Monoclinic Rb2Au2SeS5 from first principles

This crystal was built from KAuS3 (C2/c; itself a constructed crystal) by replacing 16.7% of the S by Se in an ordered pattern, then replacing K by Rb.

Method
Structure relaxed by HSE06 in the program VASP. Also run on that structure: TPSS (VASP). Relaxed separately: r2SCAN (VASP) and OFR2 (VASP).

Computing times, on virtual CPUs of a shared Intel Xeon server
Method | k-points | One run
HSE06 (VASP) | 3×3×3 | 4.5 min on 12 CPUs
r2SCAN (VASP) | 5×5×4 | 5.4 min on 2 CPUs
TPSS (VASP) | 5×5×4 | 6.3 min on 2 CPUs
OFR2 (VASP) | 5×5×4 | 4.6 min on 4 CPUs
revM11 (VASP) | 3×3×2 | 5.2 min on 8 CPUs
One run is the wall time to compute the 10-atom cell from scratch, at fixed geometry with those k-points, plus any analysis of its bands, orbitals and charges, which differs between methods. Semilocal runs correct the energies, forces and stresses of HSE06 (VASP) for a coarse k-mesh, and a single run's time leaves them out.

The formation energy's elemental references include the S8 molecule. OFR2 is an orbital-free form of r2SCAN, made for metals, which takes the density's Laplacian in place of the kinetic energy density. OFR2 typically makes a semiconductor's gap 1.0 eV too narrow. The HSE06 k-mesh is coarse, which can put its gap about 0.05 eV off.

Properties
Property | HSE06 | r2SCAN | TPSS | OFR2
Band gap (eV) | 2.84 | 2.02 | 2.06 | 1.74
Formation energy (eV/atom) | −0.507 | −0.564 | n/a | n/a
Volume per atom (Å³) | 31.35 | 28.83 | n/a | 27.11
Harmonic-mean electron mass (m_e) | n/a | 0.641 | n/a | 0.582
Harmonic-mean hole mass (m_e) | n/a | 1.45 | n/a | n/a

In HSE06 the gap is indirect. revM11 typically makes a semiconductor's gap 4.3 eV too wide. The hybrid revM11 in the program VASP disagrees on the band gap, giving 7.56 eV. The machine-learned potential MACE-MPA-0+D3(BJ) has no result, as it relaxes the parent to another structure.

Structure
data_Rb2Au2SeS5
_symmetry_space_group_name_H-M 'C2'
_symmetry_Int_Tables_number 5
_cell_length_a 6.464
_cell_length_b 13.102
_cell_length_c 7.598
_cell_angle_alpha 90
_cell_angle_beta 102.98
_cell_angle_gamma 90
loop_
_atom_site_label
_atom_site_fract_x
_atom_site_fract_y
_atom_site_fract_z
Se1 0 0.8076 0
S1 0 0.1853 0.5
S2 0.2316 0.0926 0.6522
S3 0.2426 0.9105 0.1623
Rb1 0 0.1368 0
Rb2 0 0.8611 0.5
Au1 0 0.4161 0
Au2 0 0.5869 0.5